Relaxed structures: amorphous Si58B42 at 2.311 g/cm³

A learned potential made each cell by melting and quenching, and DFT then relaxed it at 0 K.

A cell of the glass, at a fixed density (42 B and 58 Si atoms), relaxed in r2SCAN+rVV10:
100
Lattice="11.4387 0 0 0 11.4387 0 0 0 11.4387" pbc="T T T"
Si 2.43 0.97 0.205
Si 0.627 3.826 0.219
Si 2.936 3.29 0.271
Si 1.062 6.065 0.606
B 9.548 9.939 0.769
Si 10.282 6.725 0.878
Si 7.517 8.839 0.939
Si 3.754 7.415 0.969
B 9.989 1.314 1.454
Si 5.781 5.018 1.483
B 3.808 4.543 1.633
Si 9.264 4.656 1.611
B 9.551 8.44 1.573
Si 5.926 7.33 1.828
B 2.644 5.953 1.933
B 9.297 11.299 1.955
Si 3.634 0.095 2.065
Si 5.779 1.057 2.107
Si 10.849 2.972 2.141
Si 2.966 9.3 2.182
B 10.329 9.863 2.297
Si 7.32 10.762 2.266
Si 0.834 10.141 2.823
Si 7.445 4.563 3.165
B 9.726 8.509 3.303
Si 3.037 4.374 3.476
Si 1.226 2.858 3.629
Si 2.105 0.644 3.67
Si 2.204 6.883 3.774
Si 6.573 2.466 3.978
Si 5.285 7.874 3.992
B 3.398 8.55 4.066
Si 9.491 10.691 4.056
Si 0.096 8.069 4.218
Si 6.877 9.66 4.434
Si 8.392 7.718 4.566
B 7.803 5.84 4.689
Si 8.306 1.156 4.822
B 0.938 9.94 4.977
B 2.675 9.536 5.188
Si 5.922 6.102 5.381
B 2.252 11.149 5.492
Si 9.716 2.878 5.621
Si 4.36 4.28 5.627
B 10.894 10.573 5.645
Si 0.505 2.352 5.793
B 5.554 2.634 5.836
Si 9.23 5.13 5.951
B 11.435 8.921 6.077
Si 2.037 6.32 6.181
B 0.704 0.409 6.317
B 6.654 10.329 6.274
B 7.093 0.432 6.557
Si 8.259 8.959 6.67
B 3.184 10.131 6.682
Si 1.868 8.57 7.02
B 10.123 9.661 6.981
Si 8.969 1.291 7.141
B 5.696 1.516 7.136
B 3.16 4.917 7.146
Si 11.287 5.767 7.102
B 2.281 0.044 7.211
B 10.507 11.376 7.179
Si 5.037 9.628 7.255
Si 5.57 7.316 7.367
Si 1.153 3.826 7.497
Si 8.101 4.79 7.947
B 11.36 8.676 7.873
Si 6.54 3.135 8.016
B 7.199 1.194 8.101
Si 3.724 1.292 8.067
B 7.499 7.992 8.225
Si 0.707 0.256 8.433
B 6.962 6.394 8.544
B 10.724 10.208 8.544
B 4.21 4.895 8.642
B 0 7.114 8.631
B 2.53 4.653 8.777
B 2.349 2.733 8.969
B 5.239 6.146 9.041
B 0.777 2.144 9.142
Si 4.782 9.495 9.601
B 3.55 3.658 9.749
Si 1.66 6.375 9.68
B 7.967 7.246 9.655
Si 9.592 4.291 9.803
Si 7.632 0.295 9.886
Si 9.896 6.689 9.98
Si 3.876 7.367 10.038
Si 4.024 0.175 10.13
B 11.042 2.837 10.143
B 6.665 6 10.145
Si 7.079 9.264 10.078
Si 5.556 3.414 10.15
Si 9.957 10.719 10.367
Si 5.848 1.264 11.143
Si 9.134 2.146 11.12
B 6.735 4.669 11.16
Si 11.341 1.039 11.348
B 8.276 4.002 11.363

A cell of the glass, at a fixed density (42 B and 58 Si atoms), relaxed in r2SCAN+rVV10:
100
Lattice="11.4387 0 0 0 11.4387 0 0 0 11.4387" pbc="T T T"
Si 1.888 11.255 0.122
B 5.016 9.674 0.31
Si 7.174 4.354 0.442
Si 9.193 10.223 0.429
Si 8.998 1.156 0.585
Si 10.688 6.531 0.698
Si 11.339 4.233 0.871
Si 2.136 5.121 0.942
Si 3.012 9.268 0.978
Si 5.933 6.306 1.1
B 7.5 7.57 1.105
Si 3.996 1.342 1.736
B 7.757 9.238 1.684
Si 0.413 0.452 2.107
B 9.472 9.295 2.237
Si 5.91 10.184 2.164
Si 2.501 7.253 2.253
B 10.247 7.722 2.341
Si 7.695 1.513 2.538
Si 2.734 3.319 2.468
B 5.768 0.829 2.655
Si 0.428 2.775 2.723
Si 7.606 3.857 2.713
B 8.413 7.935 2.696
Si 4.528 6.394 3.037
Si 2.458 0.211 3.227
Si 10.274 10.677 3.439
B 9.842 6.772 3.698
Si 9.553 4.723 3.751
B 1.551 7.842 3.956
B 11.287 7.815 3.957
Si 3.89 4.467 4.147
Si 4.994 9.597 4.319
Si 8.884 0.82 4.47
B 11.048 3.314 4.475
Si 6.118 3.721 4.511
Si 2.589 9.56 4.491
Si 5.341 1.507 4.615
Si 7.525 7.888 4.661
Si 5.265 7.354 5.02
Si 2.94 1.36 5.249
B 10.414 7.434 5.297
B 9.068 6.55 5.39
B 10.059 2.151 5.488
Si 0.806 6.467 5.537
B 0.432 4.43 5.592
B 10.123 3.894 5.697
B 8.713 4.87 5.744
Si 10.534 9.486 5.664
B 6.047 10.466 5.867
B 7.827 11.265 5.913
B 7.09 4.438 6.133
B 7.655 6.135 6.106
B 7.389 9.441 6.057
B 2.039 10.663 6.081
B 6.216 0.726 6.238
Si 1.905 3.263 6.433
Si 3.753 4.892 6.454
B 0.459 10.643 6.535
B 8.885 9.9 6.76
Si 10.746 0.879 6.99
Si 8.594 3.044 6.954
B 7.659 1.141 7.185
B 5.186 11.172 7.257
Si 3.27 0.174 7.365
Si 4.941 7.783 7.425
B 8.926 0.08 7.487
B 6.067 9.495 7.49
Si 5.797 4.577 7.687
B 7.841 8.882 7.715
B 1.796 10.185 7.782
B 6.101 1.04 7.946
Si 7.731 6.909 8.01
Si 0.968 6.959 8.005
Si 2.272 5.064 8.254
Si 2.78 8.489 8.292
B 8.795 10.102 8.503
Si 2.371 2.059 8.573
B 5.809 6.352 8.602
B 7.639 0.19 8.785
B 5.887 10.882 8.812
Si 5.429 2.627 9.047
B 7.13 9.78 9.046
Si 0.162 1.529 9.093
Si 8.773 3.95 9.231
B 8.947 5.992 9.326
Si 0.727 10.725 9.502
Si 10.606 7.12 9.715
Si 10.183 9.475 9.83
B 3.672 2.517 10.083
B 7.097 3.243 10.202
Si 3.279 4.535 10.372
Si 4.885 6.303 10.371
Si 7.177 1.191 10.484
Si 3.801 8.372 10.498
Si 5.063 11.389 10.63
Si 10.335 2.761 10.695
Si 6.868 9.086 11.138
B 3.472 1.13 11.192
Si 8.459 6.198 11.299

A cell of the glass, at a fixed density (42 B and 58 Si atoms), relaxed in r2SCAN+rVV10:
100
Lattice="11.4387 0 0 0 11.4387 0 0 0 11.4387" pbc="T T T"
B 8.319 4.45 0.012
Si 10.435 4.432 0.034
B 4.816 4.624 0.115
Si 2.759 4.627 0.172
B 0.76 1.451 0.282
B 11.212 6.492 0.293
B 3.293 8.179 0.327
Si 10.011 10.182 0.275
B 7.276 3.049 0.516
B 7.563 6 0.47
B 2.655 1.441 0.849
Si 8.494 1.446 0.863
Si 1.806 6.674 0.874
B 1.739 11.361 0.898
B 1.784 3.004 1.024
B 11.403 11.399 1.123
B 0.002 2.995 1.193
B 10.534 1.496 1.319
B 8.299 7.342 1.258
B 10.089 7.267 1.304
B 5.754 3.66 1.357
B 7.432 4.446 1.54
Si 5.825 5.693 1.508
B 9.27 8.762 1.605
B 3.198 7.962 1.897
Si 6.336 10.1 1.884
B 7.637 8.607 2.313
B 2.654 0.402 2.352
B 2.667 2.299 2.387
B 1.028 10.912 2.472
B 1.069 3.223 2.63
Si 7.498 0.497 2.734
B 10.937 0.464 2.745
B 10.985 2.266 2.824
Si 4.5 3.046 2.877
B 10.431 8.174 2.884
Si 10.257 6.099 3.042
B 2.073 7.506 2.992
Si 4.437 10.98 3.094
Si 8.505 4.502 3.218
Si 0.781 9.045 3.344
B 9.063 9.133 3.351
Si 5.374 6.629 3.495
B 3.713 7.839 3.579
Si 1.239 1.322 3.683
Si 0.717 4.884 3.803
Si 9.363 11.063 3.773
Si 5.682 1.373 3.977
B 7.786 8.293 4.067
Si 9.716 2.806 4.317
B 9.406 7.672 4.343
Si 4.22 4.829 4.441
Si 7.698 6.28 4.464
Si 2.373 6.331 4.607
Si 4.367 9.333 4.793
Si 6.548 8.629 5.647
Si 9.275 0.88 5.717
Si 11.262 3.797 5.742
Si 0.391 9.554 5.683
Si 1.193 1.821 5.976
Si 10.351 7.854 6.127
Si 5.584 2.085 6.233
Si 5.326 4.475 6.44
Si 1.164 7.113 6.445
Si 6.886 6.27 6.591
Si 3.351 10.511 6.56
Si 11.223 0.106 6.898
Si 3.336 1.433 6.888
Si 7.484 1.077 7.26
Si 7.201 10.143 7.412
Si 10.294 4.615 7.744
Si 2.24 8.803 7.777
Si 4.957 9.967 8.113
Si 0.742 5.841 8.371
Si 8.313 5.922 8.409
Si 9.579 7.855 8.368
Si 4.491 5.193 8.478
Si 4.255 7.647 8.46
B 8.626 9.541 8.714
B 11.078 11.102 8.894
Si 2.645 2.14 9.03
Si 2.42 4.491 9.246
Si 8.238 2.025 9.341
Si 10.392 3.065 9.448
Si 0.861 9.552 9.538
Si 0.507 1.353 9.707
B 9.61 10.609 9.744
Si 11.334 7.418 9.883
B 5.748 4.625 10.012
B 7.945 10.322 10.008
B 7.403 5.343 10.18
Si 4.466 10.966 10.154
B 7.18 3.539 10.259
B 8.47 0.357 10.611
Si 4.956 7.798 10.694
Si 4.144 1.711 10.818
B 5.958 6.086 10.984
Si 6.253 9.807 11.033
B 5.63 3.122 11.102
Si 2.552 9.945 11.131

A cell of the glass, at a fixed density (42 B and 58 Si atoms), relaxed in r2SCAN+rVV10:
100
Lattice="11.4387 0 0 0 11.4387 0 0 0 11.4387" pbc="T T T"
Si 7.801 3.353 0.237
B 10.095 6.3 0.454
Si 3.327 8.642 0.478
B 4.035 1.411 0.573
B 7.458 1.006 0.676
Si 6.459 7.447 0.725
Si 1.282 9.925 0.679
Si 10.689 1.587 0.835
Si 2.646 6.307 0.759
Si 5.516 0.08 0.874
Si 1.614 4.118 1.028
Si 8.764 7.576 1.32
Si 9.128 11.408 1.277
Si 4.889 5.864 1.54
Si 5.285 9.305 1.717
Si 11.038 5.175 1.818
Si 1.163 0.879 1.955
Si 2.938 2.422 1.954
B 6.624 1.299 2.078
Si 10.126 3.116 2.659
Si 7.531 3.562 2.668
Si 1.35 7.041 2.695
Si 0.638 9.31 2.989
Si 10.155 10.724 3.249
B 5.836 0.569 3.32
B 6.127 2.224 3.432
Si 8.925 7.533 3.733
Si 4.231 3.058 3.766
Si 4.495 5.391 3.812
Si 5.637 10.111 3.959
Si 10.805 6.192 4.058
Si 0.718 0.383 4.157
Si 8.029 5.385 4.273
B 8.814 3.431 4.431
Si 2.891 6.949 4.464
B 1.598 10.113 4.635
B 10.441 3.059 4.684
B 9.081 10.529 4.911
Si 7.35 2.163 5.097
B 9.951 4.639 5.127
B 7.365 10.108 5.166
Si 4.043 8.896 5.335
B 8.651 8.867 5.372
Si 6.078 5.624 5.524
B 8.066 0.331 5.74
Si 11.053 1.552 5.826
Si 0.925 6.681 5.808
Si 3.703 2.654 6.039
Si 0.589 9.003 6.043
B 10.105 9.7 6.119
B 2.524 10.151 6.084
B 9.734 0.019 6.282
Si 5.901 3.489 6.512
B 7.383 8.929 6.629
Si 5.745 7.737 6.665
Si 10.658 5.305 6.934
Si 3.034 0.559 7.019
Si 6.719 10.853 7.009
B 9.076 8.713 7.199
B 8.539 0.185 7.55
Si 1.966 3.471 7.547
B 0.369 2.143 7.585
B 9.753 10.323 7.721
Si 2.015 9.248 8.026
B 11.418 3.867 8.126
B 8.084 9.874 8.121
Si 5.009 0.363 8.242
Si 9.722 7.07 8.261
B 1.877 1.57 8.378
Si 7.221 3.706 8.393
Si 8.672 1.841 8.726
B 10.595 2.407 8.846
Si 4.875 7.14 8.756
B 0.325 1.045 9.034
Si 11.313 10.467 9.015
B 2.952 7.671 9.075
Si 8.011 5.771 9.202
B 1.31 4.436 9.313
Si 3.599 10.366 9.432
B 2.525 2.961 9.476
B 5.8 1.363 9.861
B 11.097 3.786 9.858
Si 1.716 6.349 9.928
Si 7.37 9.713 10.009
B 1.566 1.617 10.125
B 6.343 3.017 10.078
B 6.278 6.415 10.121
B 4.209 8.597 10.076
B 5.911 8.225 10.256
B 7.514 1.661 10.423
B 11.358 2.127 10.437
Si 11.06 7.387 10.396
Si 4.292 2.748 10.506
B 1.227 3.305 10.649
B 6.749 0.123 10.707
Si 9.507 4.766 10.742
B 11.234 9.415 10.754
Si 2.657 0.281 11.102
Si 5.656 4.698 11.076
Si 9.274 9.474 11.43

A cell of the glass, at a fixed density (42 B and 58 Si atoms), relaxed in r2SCAN+rVV10:
100
Lattice="11.4387 0 0 0 11.4387 0 0 0 11.4387" pbc="T T T"
B 5.402 10.492 0.006
Si 8.432 9.099 0.203
B 6.342 9.074 0.404
B 7.148 10.751 0.501
Si 1.606 10.274 0.662
Si 4.802 5.397 0.945
Si 3.835 11.007 1.2
Si 8.585 5.191 1.268
Si 5.076 3.155 1.611
Si 1.098 6.517 1.62
Si 3.167 1.784 1.713
Si 9.401 1.74 1.912
B 9.231 8.425 2.015
Si 5.939 8.25 2.25
Si 7.972 11.344 2.34
B 8.242 3.439 2.373
B 8.905 6.782 2.442
B 4.736 6.683 2.53
Si 0.674 10.351 2.771
B 6.629 2.771 2.927
Si 2.853 6.837 3.148
Si 10.764 7.055 3.089
B 7.792 8.09 3.066
B 10.553 9.16 3.106
B 8.892 9.713 3.146
Si 4.615 10.045 3.187
Si 11.2 1.096 3.394
B 6.974 1.179 3.606
Si 1.901 2.058 3.732
B 7.306 4.251 3.655
Si 1.696 4.541 3.947
B 5.613 3.752 3.98
Si 7.976 6.138 4.116
Si 2.535 9.601 4.145
Si 5.032 5.677 4.29
Si 8.816 3.179 4.464
B 9.83 9.703 4.634
B 10.855 8.378 4.746
Si 6.303 10.899 4.652
Si 7.878 9.099 4.901
B 3.053 5.911 4.99
B 4.924 2.814 5.105
B 2.48 7.72 5.09
B 11.093 6.785 5.23
B 0.336 5.2 5.374
Si 2.495 0.198 5.474
Si 10.475 11.428 5.461
Si 7.308 1.733 5.652
B 0.818 8.115 5.774
B 1.97 5.005 5.937
Si 10.203 4.113 6.087
Si 9.287 6.29 6.089
B 4.042 2.076 6.246
B 1.296 6.571 6.32
Si 4.145 8.181 6.292
Si 5.863 6.538 6.434
B 0.782 0.149 6.504
B 5.829 2.826 6.553
Si 5.21 10.24 6.653
B 3.94 0.4 6.874
Si 2.5 3.346 6.916
Si 7.759 7.842 6.896
Si 8.834 0.613 7.061
Si 0.78 9.688 7.187
Si 5.9 4.481 7.684
Si 0.945 1.737 7.777
Si 10.144 2.489 7.804
B 1.161 7.567 7.761
Si 5.31 1.462 7.942
Si 2.853 8.69 8.144
B 6.269 10.01 8.445
B 7.699 8.953 8.581
B 7.968 10.786 8.568
Si 3.752 4.316 8.658
Si 3.393 11.272 8.825
B 6.557 0.211 9.022
Si 10.999 9.803 9.246
B 0.308 7.866 9.281
B 1.946 1.212 9.509
B 8.991 9.798 9.593
Si 7.019 4.015 9.742
B 5.23 10.714 9.721
Si 3.824 2.284 9.771
Si 9.276 3.245 9.8
Si 10.074 6.974 9.784
B 8.444 8.108 9.867
Si 3.644 7.949 10.164
B 5.401 9.025 10.359
B 8.156 11.321 10.385
Si 3.283 5.651 10.515
Si 0.451 0.206 10.553
B 6.926 7.857 10.66
B 6.411 0.366 10.765
Si 9.667 1.238 11.004
Si 5.847 2.296 11.001
Si 10.295 5.002 10.954
Si 1.423 8.109 11.096
Si 6.801 5.836 11.217
Si 1.897 2.459 11.286
Si 1.187 4.778 11.406

A cell of the glass, at a fixed density (42 B and 58 Si atoms), relaxed in r2SCAN+rVV10:
100
Lattice="11.4387 0 0 0 11.4387 0 0 0 11.4387" pbc="T T T"
Si 3.269 0.422 0.024
B 5.181 7.163 0.125
B 9.842 7.913 0.104
Si 1.152 4.067 0.298
Si 1.839 7.873 0.265
Si 9.759 3.529 0.36
Si 11.243 11.05 0.583
Si 8.72 0.361 0.739
B 10.823 5.203 0.761
Si 3.429 4.417 0.935
B 9.406 6.376 0.88
Si 4.455 2.29 1.107
B 7.884 3.369 1.104
Si 11.352 1.897 1.19
Si 7.568 9.833 1.23
Si 7.663 5.422 1.273
Si 1.918 10.245 1.257
B 9.05 2.134 1.706
Si 9.806 9.378 1.663
Si 5.373 9.842 1.874
Si 5.204 7.493 2.133
Si 1.512 7.079 2.514
B 7.644 2.667 2.597
Si 11.072 5.719 2.741
Si 3.504 5.887 2.781
Si 5.811 2.044 3.042
Si 7.022 6.466 3.268
Si 11.273 1.966 3.502
Si 5.837 11.236 3.635
Si 2.016 10.34 3.706
Si 9.866 10.121 3.932
Si 8.912 1.923 3.977
Si 0.641 4.049 4.145
Si 9.308 6.589 4.068
Si 1.359 8.236 4.555
Si 0.219 0.019 4.677
Si 2.813 4.817 4.729
Si 7.949 11.277 4.683
Si 3.79 11.428 4.749
Si 6.464 5.076 5.068
Si 10.499 8.311 5.157
Si 5.693 2.7 5.327
B 3.747 1.821 5.601
Si 8.622 5.224 5.834
B 3.786 3.491 5.935
Si 9.305 3.068 6.017
Si 2.176 6.683 6.14
Si 0.088 3.616 6.389
B 7.665 0.083 6.698
Si 4.929 5.013 6.719
B 6.55 1.549 6.945
Si 3.878 0.059 7.049
B 3.108 2.343 7.046
Si 0.004 0.366 7.103
B 8.293 1.795 7.198
B 1.051 2.153 7.307
Si 0.371 5.721 7.379
Si 9.774 8.732 7.366
B 9.316 0.458 7.536
B 5.83 0.03 7.637
Si 9.562 6.45 7.559
Si 3.94 6.817 7.761
B 8.561 10.301 7.821
B 6.735 10.111 8.168
B 2.307 1.692 8.31
B 7.145 2.508 8.3
Si 6.437 4.391 8.396
B 1.059 10.401 8.386
B 2.364 11.366 8.426
Si 5.661 8.29 8.528
B 5.755 1.507 8.598
Si 0.213 8.664 8.802
B 8.677 1.629 8.982
Si 4.039 2.546 8.997
B 9.265 11.237 9.151
Si 1.483 5.182 9.423
B 7.922 10.208 9.443
Si 0.83 2.705 9.451
B 4.344 4.483 9.452
B 3.342 5.899 9.49
Si 9.91 3.118 9.556
Si 9.111 5.439 9.557
B 6.364 11.305 9.555
B 7.077 5.791 9.705
Si 11.102 10.907 9.749
B 6.967 1.591 9.849
B 2.38 1.281 9.881
B 8.103 0.415 10.232
B 5.844 4.558 10.327
B 6.5 7.46 10.346
B 4.865 8.406 10.397
B 0.016 7.723 10.648
B 3.575 7.216 10.676
Si 8.082 8.671 10.726
B 4.384 5.536 10.94
B 10.347 6.376 10.895
Si 5.033 10.384 10.907
B 0.531 5.975 11.017
B 6.315 5.919 11.233
Si 6.409 2.867 11.264
